Relaxed structures from a DFT study of CH3NCH adsorbed on Ni-terminated δ-Ni2Si(100) (axes b < a < c)

They can include metastable forms and reference structures, such as a clean host or a free molecule. Learned potentials proposed many of the starting structures, and made any amorphous part.

A slab (C2H4NNi48Si24), relaxed in rev-vdW-DF2 with the first 32 atoms held:
79
Lattice="10.2355 0 0 -0.551 10.2207 0 0 0 25" pbc="T T F"
Ni 0.311 1.679 6
Ni 7.85 4.234 6
Ni 5.154 6.789 6
Ni 2.457 9.344 6
Ni 4.737 0.949 6.646
Ni 2.041 3.504 6.646
Ni 9.58 6.059 6.646
Ni 6.883 8.614 6.646
Si 9.008 0.055 6.872
Si 6.311 2.61 6.872
Si 3.615 5.165 6.872
Si 0.918 7.72 6.872
Si 2.542 1.332 7.232
Si -0.155 3.887 7.232
Si 7.384 6.443 7.232
Si 4.687 8.998 7.232
Ni 8.507 2.226 7.459
Ni 5.81 4.782 7.459
Ni 3.114 7.337 7.459
Ni 0.417 9.892 7.459
Ni 6.777 0.401 8.104
Ni 4.081 2.956 8.104
Ni 1.384 5.511 8.104
Ni 8.923 8.067 8.104
Ni 0.762 2.154 8.508
Ni 8.3 4.709 8.508
Ni 5.604 7.264 8.508
Ni 2.907 9.819 8.508
Ni 9.268 0.329 9.154
Ni 6.571 2.884 9.154
Ni 3.874 5.439 9.154
Ni 1.178 7.994 9.154
Si 9.846 6.326 9.348
Si 7.134 8.882 9.256
Si 4.99 1.227 9.354
Si 2.3 3.777 9.352
Si 8.732 2.466 9.784
Si 6.032 5.018 9.796
Si 3.337 7.571 9.795
Si 0.644 10.126 9.784
Ni 2.774 1.576 9.938
Ni 0.079 4.133 9.936
Ni 7.621 6.684 9.895
Ni 4.915 9.244 9.911
Ni 7.163 0.857 10.548
Ni 4.494 3.396 10.537
Ni 1.801 5.95 10.54
Ni 9.353 8.474 10.57
Ni 0.349 1.72 11.048
Ni 7.898 4.277 11.031
Ni 2.502 9.396 11.032
Ni 5.184 6.824 11.085
Ni 6.871 8.597 11.442
Ni 4.746 0.907 11.594
Ni 2.023 3.484 11.583
Ni 9.544 6.057 11.587
Si 8.978 0.026 12.026
Ni 8.473 2.218 12.228
Ni 5.792 4.726 12.224
Si 7.359 6.416 12.204
Ni 3.058 7.32 12.227
Si 4.675 8.965 12.235
Ni 0.413 9.861 12.219
Si 2.542 1.316 12.266
Si 6.239 2.499 12.303
Si -0.171 3.881 12.265
Si 3.554 5.102 12.285
Si 0.807 7.64 12.322
Ni 4.046 2.917 12.904
Ni 1.347 5.472 12.904
Ni 6.837 0.247 12.959
Ni 8.796 8.086 12.969
C 6.952 9.602 14.494
N 7.904 8.72 14.561
H 6.473 9.866 15.462
H 8.15 7.055 15.823
C 8.304 8.145 15.846
H 9.376 8.332 16.011
H 7.722 8.581 16.674

A slab (C2H4NNi48Si24), relaxed in rev-vdW-DF2 with the first 32 atoms held:
79
Lattice="10.2355 0 0 -0.551 10.2207 0 0 0 25" pbc="T T F"
Ni 0.311 1.679 6
Ni 7.85 4.234 6
Ni 5.154 6.789 6
Ni 2.457 9.344 6
Ni 4.737 0.949 6.646
Ni 2.041 3.504 6.646
Ni 9.58 6.059 6.646
Ni 6.883 8.614 6.646
Si 9.008 0.055 6.872
Si 6.311 2.61 6.872
Si 3.615 5.165 6.872
Si 0.918 7.72 6.872
Si 2.542 1.332 7.232
Si -0.155 3.887 7.232
Si 7.384 6.443 7.232
Si 4.687 8.998 7.232
Ni 8.507 2.226 7.459
Ni 5.81 4.782 7.459
Ni 3.114 7.337 7.459
Ni 0.417 9.892 7.459
Ni 6.777 0.401 8.104
Ni 4.081 2.956 8.104
Ni 1.384 5.511 8.104
Ni 8.923 8.067 8.104
Ni 0.762 2.154 8.508
Ni 8.3 4.709 8.508
Ni 5.604 7.264 8.508
Ni 2.907 9.819 8.508
Ni 9.268 0.329 9.154
Ni 6.571 2.884 9.154
Ni 3.874 5.439 9.154
Ni 1.178 7.994 9.154
Si 2.303 3.771 9.321
Si 9.832 6.335 9.321
Si 5.003 1.214 9.357
Si 7.134 8.893 9.357
Si 3.352 7.588 9.744
Si 8.738 2.471 9.79
Si 6.043 5.027 9.788
Si 0.649 10.138 9.788
Ni 2.78 1.572 9.932
Ni 0.092 4.148 9.918
Ni 7.611 6.693 9.932
Ni 4.919 9.242 9.956
Ni 7.199 0.846 10.538
Ni 4.524 3.372 10.522
Ni 9.314 8.532 10.522
Ni 1.847 6 10.605
Ni 0.352 1.735 11.044
Ni 7.904 4.277 11.044
Ni 5.109 6.822 11.063
Ni 2.492 9.302 11.063
Ni 2.01 3.499 11.546
Ni 9.576 6.028 11.546
Ni 4.692 0.91 11.591
Ni 6.847 8.567 11.59
Si 3.574 5.107 12.087
Si 0.861 7.677 12.088
Ni 8.478 2.196 12.221
Ni 5.803 4.741 12.208
Ni 0.377 9.883 12.208
Si 2.513 1.324 12.264
Si 6.235 2.519 12.288
Si -0.168 3.874 12.265
Si 7.377 6.413 12.264
Si 4.659 8.968 12.29
Si 8.37 10.194 12.288
Ni 3.079 7.3 12.548
Ni 6.733 0.354 12.9
Ni 4.028 2.943 12.866
Ni 8.912 8.014 12.866
Ni 1.337 5.463 12.984
C 2.783 6.981 14.399
N 1.923 6.078 14.715
H 3.315 7.533 15.199
C 1.569 5.699 16.072
H 1.777 4.628 16.214
H 0.491 5.856 16.223
H 2.138 6.289 16.809
